Relaxed crystal structures

Sc4MgSb4Te (Immm), relaxed in r2SCAN+rVV10:
{"group": "Immm", "cell": {"a": 4.173, "b": 5.868, "c": 20.809}, "sites": [["Mg", "2a", 0, 0, 0], ["Sc", "4i", 0, 0, 0.1984], ["Sc", "4i", 0, 0, 0.396], ["Sb", "4j", 0.5, 0, 0.1002], ["Sb", "4j", 0.5, 0, 0.2993], ["Te", "2d", 0.5, 0, 0.5]]}

Nb3Sb4Te3 (Im-3m), relaxed in r2SCAN+rVV10:
{"group": "Im-3m", "cell": {"a": 9.856}, "sites": [["Nb", "12e", 0.3447, 0, 0], ["Te", "12d", 0.25, 0, 0.5], ["Sb", "16f", 0.1606, 0.1606, 0.1606]]}

Nb6Sb4HTe10 (Cm), no spin, relaxed in r2SCAN+rVV10:
{"group": "Cm", "cell": {"a": 9.944, "b": 13.947, "c": 8.535, "beta": 124.76}, "sites": [["Nb", "2a", 0, 0, 0], ["Nb", "2a", 0.3023, 0, 0.9908], ["Nb", "4b", 0.3123, 0.3294, 0.3312], ["Nb", "4b", 0.4653, 0.173, 0.6438], ["Sb", "2a", 0.5931, 0, 0.6154], ["Sb", "2a", 0.9738, 0, 0.3218], ["Sb", "4b", 0.475, 0.1682, 0.9893], ["H", "2a", 0.8176, 0, 0.7528], ["Te", "2a", 0.308, 0, 0.6613], ["Te", "2a", 0.6409, 0, 0.3095], ["Te", "4b", 0.022, 0.1253, 0.7422], ["Te", "4b", 0.1403, 0.2504, 0.4882], ["Te", "4b", 0.2663, 0.1271, 0.237], ["Te", "4b", 0.3027, 0.34, 0.9852]]}

Nb5MoSb4Te10 (Fmm2), relaxed in r2SCAN+rVV10:
{"group": "Fmm2", "cell": {"a": 13.908, "b": 13.91, "c": 9.845}, "sites": [["Nb", "4a", 0, 0, 0], ["Nb", "16e", 0.1713, 0.1712, 0.3489], ["Mo", "4a", 0, 0, 0.6808], ["Sb", "8c", 0, 0.1652, 0.5146], ["Sb", "8d", 0.166, 0, 0.1813], ["Te", "8b", 0.25, 0.25, 0.098], ["Te", "8c", 0, 0.1625, 0.1843], ["Te", "8d", 0.1617, 0, 0.5117], ["Te", "16e", 0.1254, 0.1254, 0.8469]]}

Nb6Sb3Te11 (R3m), relaxed in r2SCAN+rVV10:
{"group": "R3m", "cell": {"a": 13.947, "c": 8.565}, "sites": [["Nb", "9b", 0.1132, 0.8868, 0], ["Nb", "9b", 0.2186, 0.7814, 0.21], ["Sb", "9b", 0.1104, 0.8896, 0.6614], ["Te", "3a", 0, 0, 0.1028], ["Te", "3a", 0, 0, 0.4627], ["Te", "9b", 0.2231, 0.7769, 0.5462], ["Te", "18c", 0.0838, 0.4164, 0.9382]]}

Nb12Sb7Te21 (R3m), relaxed in r2SCAN+rVV10:
{"group": "R3m", "cell": {"a": 13.939, "c": 17.103}, "sites": [["Nb", "9b", 0.8867, 0.1133, 0.1143], ["Nb", "9b", 0.8859, 0.1141, 0.6147], ["Nb", "9b", 0.1147, 0.8853, 0.8853], ["Nb", "9b", 0.1142, 0.8858, 0.3869], ["Te", "18c", 0.0002, 0.7502, 0.2503], ["Te", "18c", 0.0005, 0.7501, 0.7503], ["Te", "3a", 0, 0, 0.1663], ["Sb", "3a", 0, 0, 0.6659], ["Sb", "9b", 0.8897, 0.1103, 0.9446], ["Sb", "9b", 0.889, 0.111, 0.4454], ["Te", "3a", 0, 0, 0.3464], ["Te", "3a", 0, 0, 0.837], ["Te", "9b", 0.1101, 0.8899, 0.0536], ["Te", "9b", 0.1087, 0.8913, 0.5552]]}

Nb12Sb7Te21 (R3m), relaxed in r2SCAN:
{"group": "R3m", "cell": {"a": 13.995, "c": 17.175}, "sites": [["Nb", "9b", 0.8867, 0.1133, 0.1143], ["Nb", "9b", 0.8859, 0.1141, 0.6148], ["Nb", "9b", 0.1147, 0.8853, 0.8854], ["Nb", "9b", 0.1142, 0.8858, 0.3871], ["Te", "18c", 0.0002, 0.7503, 0.2504], ["Te", "18c", 0.0005, 0.7501, 0.7504], ["Te", "3a", 0, 0, 0.166], ["Sb", "3a", 0, 0, 0.6658], ["Sb", "9b", 0.8899, 0.1101, 0.9447], ["Sb", "9b", 0.8891, 0.1109, 0.4455], ["Te", "3a", 0, 0, 0.3471], ["Te", "3a", 0, 0, 0.8371], ["Te", "9b", 0.1102, 0.8898, 0.0537], ["Te", "9b", 0.1088, 0.8912, 0.5554]]}

LiNb6Sb4Te10 (I-43m), relaxed in r2SCAN:
{"group": "I-43m", "cell": {"a": 9.941}, "sites": [["Li", "2a", 0, 0, 0], ["Nb", "12e", 0.3409, 0, 0], ["Te", "12d", 0.25, 0.5, 0], ["Sb", "8c", 0.1668, 0.1668, 0.1668], ["Te", "8c", 0.8351, 0.8351, 0.8351]]}

Nb18Sb11Te31 (P3m1), relaxed in r2SCAN+rVV10:
{"group": "P3m1", "cell": {"a": 14.562, "c": 8.436}, "sites": [["Nb", "3d", 0.8938, 0.1062, 0.2287], ["Nb", "3d", 0.1066, 0.8934, 0.7675], ["Nb", "3d", 0.5513, 0.4487, 0.3872], ["Nb", "3d", 0.7732, 0.2268, -0.077], ["Nb", "3d", 0.2279, 0.7721, 1.0762], ["Nb", "3d", 0.448, 0.552, 0.6087], ["Te", "1a", 0, 0, 0.3124], ["Te", "1a", 0, 0, 0.6819], ["Sb", "1c", "2/3", "1/3", 0.4651], ["Te", "1c", "2/3", "1/3", -0.1888], ["Sb", "1b", "1/3", "2/3", 1.1915], ["Te", "1b", "1/3", "2/3", 0.5332], ["Sb", "3d", 0.8846, 0.1154, 0.8867], ["Sb", "3d", 0.5562, 0.4438, 0.0472], ["Sb", "3d", 0.2196, 0.7804, 0.7314], ["Te", "3d", 0.1156, 0.8844, 0.1007], ["Te", "3d", 0.7788, 0.2212, 0.2596], ["Te", "3d", 0.4421, 0.5579, 0.9462], ["Te", "6e", -0.0008, 0.7742, 0.4996], ["Te", "6e", 0.6498, 0.0857, 0.6658], ["Te", "6e", 0.3486, 0.4345, 0.3326]]}

Nb18Sb11Te31 (P3m1), relaxed in r2SCAN+rVV10:
{"group": "P3m1", "cell": {"a": 13.939, "c": 8.545}, "sites": [["Nb", "3d", 0.8865, 0.1135, 0.2287], ["Nb", "3d", 0.1146, 0.8854, 0.7732], ["Nb", "3d", 0.5525, 0.4475, 0.8957], ["Nb", "3d", 0.7811, 0.2189, 0.4377], ["Nb", "3d", 0.2193, 0.7807, 0.5628], ["Nb", "3d", 0.4476, 0.5524, 0.1056], ["Te", "1a", 0, 0, 0.3295], ["Te", "1a", 0, 0, 0.6928], ["Sb", "1c", "2/3", "1/3", 0.9997], ["Te", "1c", "2/3", "1/3", 0.3406], ["Sb", "1b", "1/3", "2/3", 0.6658], ["Te", "1b", "1/3", "2/3", 0.0076], ["Sb", "3d", 0.8892, 0.1108, 0.8903], ["Sb", "3d", 0.5561, 0.4439, 0.5561], ["Sb", "3d", 0.223, 0.777, 0.2235], ["Te", "3d", 0.1107, 0.8893, 0.1085], ["Te", "3d", 0.7753, 0.2247, 0.7761], ["Te", "3d", 0.442, 0.558, 0.4431], ["Te", "6e", 0.0001, 0.75, 0.5008], ["Te", "6e", 0.6669, 0.0834, 0.1672], ["Te", "6e", 0.3337, 0.4171, 0.8339]]}

Nb18Sb11HTe31 (Cm), no spin, relaxed in r2SCAN+rVV10:
{"group": "Cm", "cell": {"a": 24.168, "b": 13.963, "c": 8.547, "beta": 90.13}, "sites": [["Nb", "2a", 0, 0, 0], ["Nb", "2a", 0.1046, 0, 0.7908], ["Nb", "2a", 0.3257, 0, 0.3491], ["Nb", "2a", 0.4398, 0, 0.1212], ["Nb", "2a", 0.6654, 0, 0.6672], ["Nb", "2a", 0.7708, 0, 0.459], ["Nb", "4b", 0.1094, 0.3284, 0.1237], ["Nb", "4b", 0.1615, 0.1724, 0.3337], ["Nb", "4b", 0.2761, 0.1721, 0.7923], ["Nb", "4b", 0.3285, 0.3288, 0.0013], ["Nb", "4b", 0.4428, 0.3281, 0.4583], ["Nb", "4b", 0.4954, 0.1698, 0.6668], ["Sb", "2a", 0.2164, 0, 0.2289], ["Sb", "2a", 0.3292, 0, 0.6806], ["Sb", "2a", 0.6629, 0, 0.0057], ["Sb", "2a", 0.8856, 0, 0.8979], ["Sb", "2a", 0.9961, 0, 0.3397], ["Sb", "4b", 0.1637, 0.1654, 0.6728], ["Sb", "4b", 0.3306, 0.3356, 0.3399], ["Sb", "4b", 0.4968, 0.1659, 0.0056], ["H", "2a", 0.2656, 0, 0.4681], ["Te", "2a", 0.1101, 0, 0.4535], ["Te", "2a", 0.2187, 0, 0.8896], ["Te", "2a", 0.442, 0, 0.7885], ["Te", "2a", 0.5517, 0, 0.2055], ["Te", "2a", 0.552, 0, 0.5603], ["Te", "2a", 0.7768, 0, 0.1208], ["Te", "2a", 0.8857, 0, 0.5569], ["Te", "4b", 0.0106, 0.1253, 0.7291], ["Te", "4b", 0.0518, 0.2502, 0.3955], ["Te", "4b", 0.0937, 0.125, 0.0621], ["Te", "4b", 0.1072, 0.3349, 0.7879], ["Te", "4b", 0.1769, 0.3757, 0.3952], ["Te", "4b", 0.2189, 0.2502, 0.0628], ["Te", "4b", 0.2603, 0.3759, 0.7303], ["Te", "4b", 0.2729, 0.1717, 0.4549], ["Te", "4b", 0.3432, 0.1251, 0.066], ["Te", "4b", 0.3857, 0.2502, 0.7305], ["Te", "4b", 0.426, 0.1245, 0.3972], ["Te", "4b", 0.4401, 0.3372, 0.1205]]}

BiNb18Sb10Te31 (P3m1), relaxed in r2SCAN+rVV10:
{"group": "P3m1", "cell": {"a": 13.954, "c": 8.55}, "sites": [["Nb", "3d", 0.8865, 0.1135, 0.2287], ["Nb", "3d", 0.1143, 0.8857, 0.7734], ["Nb", "3d", 0.5525, 0.4475, 0.8959], ["Nb", "3d", 0.781, 0.219, 0.4378], ["Nb", "3d", 0.2177, 0.7823, 0.5618], ["Nb", "3d", 0.4478, 0.5522, 0.1068], ["Te", "1a", 0, 0, 0.3294], ["Te", "1a", 0, 0, 0.6924], ["Sb", "1c", "2/3", "1/3", 0.9999], ["Te", "1c", "2/3", "1/3", 0.3409], ["Bi", "1b", "1/3", "2/3", 0.6707], ["Te", "1b", "1/3", "2/3", 0.0177], ["Sb", "3d", 0.8891, 0.1109, 0.8902], ["Sb", "3d", 0.5561, 0.4439, 0.5563], ["Sb", "3d", 0.2222, 0.7778, 0.2235], ["Te", "3d", 0.1103, 0.8897, 0.1083], ["Te", "3d", 0.7752, 0.2248, 0.7763], ["Te", "3d", 0.4419, 0.5581, 0.4437], ["Te", "6e", -0.0004, 0.7501, 0.5009], ["Te", "6e", 0.6669, 0.0836, 0.1674], ["Te", "6e", 0.3335, 0.4167, 0.8342]]}

BiNb18Sb10HTe31 (Cm), no spin, relaxed in r2SCAN+rVV10:
{"group": "Cm", "cell": {"a": 24.189, "b": 13.978, "c": 8.553, "beta": 90.11}, "sites": [["Nb", "2a", 0, 0, 0], ["Nb", "2a", 0.1044, 0, 0.7898], ["Nb", "2a", 0.3276, 0, 0.3512], ["Nb", "2a", 0.4398, 0, 0.1216], ["Nb", "2a", 0.6654, 0, 0.6675], ["Nb", "2a", 0.7709, 0, 0.4592], ["Nb", "4b", 0.1092, 0.3289, 0.1238], ["Nb", "4b", 0.1608, 0.1746, 0.3349], ["Nb", "4b", 0.2762, 0.1724, 0.7912], ["Nb", "4b", 0.3285, 0.3288, 0.0014], ["Nb", "4b", 0.4427, 0.3282, 0.4584], ["Nb", "4b", 0.4954, 0.1698, 0.6672], ["Bi", "2a", 0.2166, 0, 0.2239], ["Sb", "2a", 0.3302, 0, 0.6815], ["Sb", "2a", 0.663, 0, 0.0061], ["Sb", "2a", 0.8856, 0, 0.8979], ["Sb", "2a", 0.9961, 0, 0.3399], ["Sb", "4b", 0.1633, 0.1667, 0.6731], ["Sb", "4b", 0.3305, 0.3356, 0.3401], ["Sb", "4b", 0.4967, 0.1661, 0.0061], ["H", "2a", 0.2673, 0, 0.4692], ["Te", "2a", 0.1103, 0, 0.4532], ["Te", "2a", 0.2188, 0, 0.8791], ["Te", "2a", 0.4425, 0, 0.7894], ["Te", "2a", 0.5516, 0, 0.2054], ["Te", "2a", 0.5521, 0, 0.5602], ["Te", "2a", 0.7769, 0, 0.1208], ["Te", "2a", 0.8857, 0, 0.5568], ["Te", "4b", 0.0105, 0.1252, 0.7291], ["Te", "4b", 0.0516, 0.2506, 0.3958], ["Te", "4b", 0.0936, 0.1253, 0.0621], ["Te", "4b", 0.107, 0.3355, 0.7885], ["Te", "4b", 0.1768, 0.3763, 0.3954], ["Te", "4b", 0.2188, 0.2505, 0.0628], ["Te", "4b", 0.2604, 0.376, 0.7302], ["Te", "4b", 0.2729, 0.1715, 0.4544], ["Te", "4b", 0.3433, 0.1251, 0.0661], ["Te", "4b", 0.3858, 0.2504, 0.7305], ["Te", "4b", 0.4264, 0.1246, 0.3975], ["Te", "4b", 0.4401, 0.3373, 0.1207]]}

BiTa3Nb15Sb10Te31 (P3m1), relaxed in r2SCAN+rVV10:
{"group": "P3m1", "cell": {"a": 13.949, "c": 8.547}, "sites": [["Nb", "3d", 0.8865, 0.1135, 0.2287], ["Ta", "3d", 0.1141, 0.8859, 0.7737], ["Nb", "3d", 0.5525, 0.4475, 0.8969], ["Nb", "3d", 0.781, 0.219, 0.4387], ["Nb", "3d", 0.2176, 0.7824, 0.5628], ["Nb", "3d", 0.4478, 0.5522, 0.1078], ["Te", "1a", 0, 0, 0.3286], ["Te", "1a", 0, 0, 0.6906], ["Sb", "1c", "2/3", "1/3", 1.0007], ["Te", "1c", "2/3", "1/3", 0.3417], ["Bi", "1b", "1/3", "2/3", 0.6716], ["Te", "1b", "1/3", "2/3", 0.0185], ["Sb", "3d", 0.8892, 0.1108, 0.8899], ["Sb", "3d", 0.5562, 0.4438, 0.5572], ["Sb", "3d", 0.2222, 0.7778, 0.2246], ["Te", "3d", 0.1106, 0.8894, 0.1083], ["Te", "3d", 0.7753, 0.2247, 0.7774], ["Te", "3d", 0.442, 0.558, 0.4448], ["Te", "6e", 0.9997, 0.7505, 0.5017], ["Te", "6e", 0.6669, 0.0836, 0.1683], ["Te", "6e", 0.333, 0.4162, 0.8351]]}

BiTa3Nb15Sb10HTe31 (Cm), no spin, relaxed in r2SCAN+rVV10:
{"group": "Cm", "cell": {"a": 24.181, "b": 13.972, "c": 8.55, "beta": 90.12}, "sites": [["Nb", "2a", 0, 0, 0], ["Nb", "2a", 0.1044, 0, 0.7897], ["Nb", "2a", 0.3277, 0, 0.3511], ["Ta", "2a", 0.4399, 0, 0.1222], ["Nb", "2a", 0.6655, 0, 0.6685], ["Nb", "2a", 0.7709, 0, 0.4592], ["Ta", "4b", 0.1092, 0.3291, 0.1242], ["Nb", "4b", 0.1608, 0.1747, 0.3347], ["Nb", "4b", 0.2762, 0.1724, 0.7911], ["Nb", "4b", 0.3285, 0.3288, 0.0013], ["Nb", "4b", 0.4428, 0.3282, 0.4585], ["Nb", "4b", 0.4954, 0.1698, 0.6683], ["Bi", "2a", 0.2165, 0, 0.224], ["Sb", "2a", 0.3301, 0, 0.6813], ["Sb", "2a", 0.6629, 0, 0.0073], ["Sb", "2a", 0.8856, 0, 0.898], ["Sb", "2a", 0.996, 0, 0.3399], ["Sb", "4b", 0.1633, 0.1667, 0.6728], ["Sb", "4b", 0.3305, 0.3357, 0.34], ["Sb", "4b", 0.4969, 0.1658, 0.0072], ["H", "2a", 0.2673, 0, 0.4695], ["Te", "2a", 0.1101, 0, 0.453], ["Te", "2a", 0.2187, 0, 0.8793], ["Te", "2a", 0.4423, 0, 0.7905], ["Te", "2a", 0.5516, 0, 0.2068], ["Te", "2a", 0.5522, 0, 0.5622], ["Te", "2a", 0.7768, 0, 0.1206], ["Te", "2a", 0.8857, 0, 0.5568], ["Te", "4b", 0.0105, 0.1253, 0.7292], ["Te", "4b", 0.0516, 0.2511, 0.3959], ["Te", "4b", 0.0936, 0.1258, 0.062], ["Te", "4b", 0.1072, 0.3352, 0.7895], ["Te", "4b", 0.1766, 0.3764, 0.3954], ["Te", "4b", 0.2186, 0.2508, 0.0627], ["Te", "4b", 0.2604, 0.376, 0.7302], ["Te", "4b", 0.2729, 0.1716, 0.4542], ["Te", "4b", 0.3436, 0.1247, 0.0664], ["Te", "4b", 0.3858, 0.2503, 0.7305], ["Te", "4b", 0.4265, 0.124, 0.3973], ["Te", "4b", 0.4401, 0.3372, 0.1205]]}
